Relaxed crystal structures

LaFe3 (P63/mmc), relaxed in PBE:
{"group": "P6_3/mmc", "cell": {"a": 4.063, "c": 10.215}, "sites": [["La", "2c", "1/3", "2/3", 0.25], ["Fe", "2a", 0, 0, 0], ["Fe", "4f", "1/3", "2/3", 0.5396]]}
